Relaxed crystal structures

Rb2NaIn3Te6 (Ibam), relaxed in r2SCAN+rVV10:
{"group": "Ibam", "cell": {"a": 25.903, "b": 8.65, "c": 7.314}, "sites": [["Na", "4a", 0, 0, 0.25], ["Rb", "8f", 0.3355, 0, 0.25], ["In", "4b", 0.5, 0, 0.25], ["In", "8f", 0.1639, 0, 0.25], ["Te", "8j", 0.0554, 0.6862, 0], ["Te", "8j", 0.3975, 0.6683, 0], ["Te", "8j", 0.7238, 0.6727, 0]]}

CsNaIn2Te4 (P4/mcc), relaxed in r2SCAN+rVV10:
{"group": "P4/mcc", "cell": {"a": 8.684, "c": 7.326}, "sites": [["Na", "2a", 0, 0, 0.25], ["Cs", "2c", 0.5, 0.5, 0.25], ["In", "4f", 0, 0.5, 0.25], ["Te", "8m", 0.1611, 0.6891, 0]]}

Rb2NaIn3Te6 (Fmmm), relaxed in r2SCAN+rVV10:
{"group": "Fmmm", "cell": {"a": 36.702, "b": 12.241, "c": 7.319}, "sites": [["Na", "8f", 0.25, 0.25, 0.25], ["Rb", "16l", 0.0858, 0.25, 0.25], ["In", "8i", 0, 0, 0.2503], ["In", "16n", 0.1708, 0, 0.2492], ["Te", "8g", 0.0586, 0, 0], ["Te", "8h", 0, 0.3247, 0], ["Te", "16o", 0.172, 0.1772, 0], ["Te", "8g", 0.2713, 0, 0], ["Te", "8g", 0.388, 0, 0]]}

Rb2NaIn3Te6 (P-3m1), relaxed in r2SCAN+rVV10:
{"group": "P-3m1", "cell": {"a": 4.344, "c": 24.439}, "sites": [["Na", "1a", 0, 0, 0], ["Te", "2d", "1/3", "2/3", 0.0837], ["In", "2d", "2/3", "1/3", 0.1517], ["Te", "2c", 0, 0, 0.2188], ["Rb", "2d", "1/3", "2/3", 0.3258], ["Te", "2d", "2/3", "1/3", 0.4328], ["In", "1b", 0, 0, 0.5]]}
